Relaxed crystal structures

BiCdSe2Br (Pnma), relaxed in PBE:
{"group": "Pnma", "cell": {"a": 10.11, "b": 4.193, "c": 13.539}, "sites": [["Bi", "4c", 0.1878, 0.25, 0.0306], ["Cd", "4c", 0.4989, 0.25, 0.7634], ["Se", "4c", 0.2569, 0.25, 0.6695], ["Se", "4c", 0.4402, 0.25, 0.3881], ["Br", "4c", 0.0694, 0.25, 0.3917]]}

Ag2CdI4 (I-4), relaxed in PBE:
{"group": "I-4", "cell": {"a": 6.507, "c": 13.2}, "sites": [["Cd", "2a", 0, 0, 0], ["Ag", "2b", 0, 0, 0.5], ["Ag", "2c", 0, 0.5, 0.25], ["I", "8g", 0.2567, 0.2399, 0.1284]]}

CdAu2I4 (I41/a), relaxed in PBE:
{"group": "I4_1/a", "origin": 2, "cell": {"a": 11.774, "c": 19.874}, "sites": [["Cd", "4a", 0, 0.25, 0.125], ["Au", "8c", 0, 0, 0], ["I", "16f", 0.1601, 0.1282, 0.0452]]}

Cd2AuI7 (I212121), relaxed in PBE:
{"group": "I2_12_12_1", "cell": {"a": 18.304, "b": 17.053, "c": 20.904}, "sites": [["Cd", "8d", 0.0717, 0.3265, 0.1339], ["Au", "4a", 0.9509, 0, 0.25], ["I", "4b", 0.25, 0.2959, 0], ["I", "4c", 0, 0.25, 0.2378], ["I", "4c", 0, 0.25, 0.0303], ["I", "8d", 0.0484, 0.4909, 0.127], ["I", "8d", 0.2236, 0.2941, 0.1388]]}

AgCd2I7 (I212121), relaxed in PBE:
{"group": "I2_12_12_1", "cell": {"a": 18.118, "b": 15.744, "c": 22.06}, "sites": [["Cd", "8d", 0.0686, 0.337, 0.1269], ["Ag", "4a", 0.9694, 0, 0.25], ["I", "4b", 0.25, 0.3094, 0], ["I", "4c", 0, 0.25, 0.2271], ["I", "4c", 0, 0.25, 0.0292], ["I", "8d", 0.035, 0.5115, 0.1304], ["I", "8d", 0.223, 0.3077, 0.1315]]}

CdI3Br (Fddd), relaxed in PBE:
{"group": "Fddd", "origin": 1, "cell": {"a": 36.323, "b": 15.252, "c": 20.704}, "sites": [["Cd", "16e", 0.0493, 0, 0], ["Br", "16g", 0, 0, 0.0957], ["I", "16c", 0.125, 0.125, 0.125], ["I", "32h", 0.0929, 0.1525, -0.004]]}
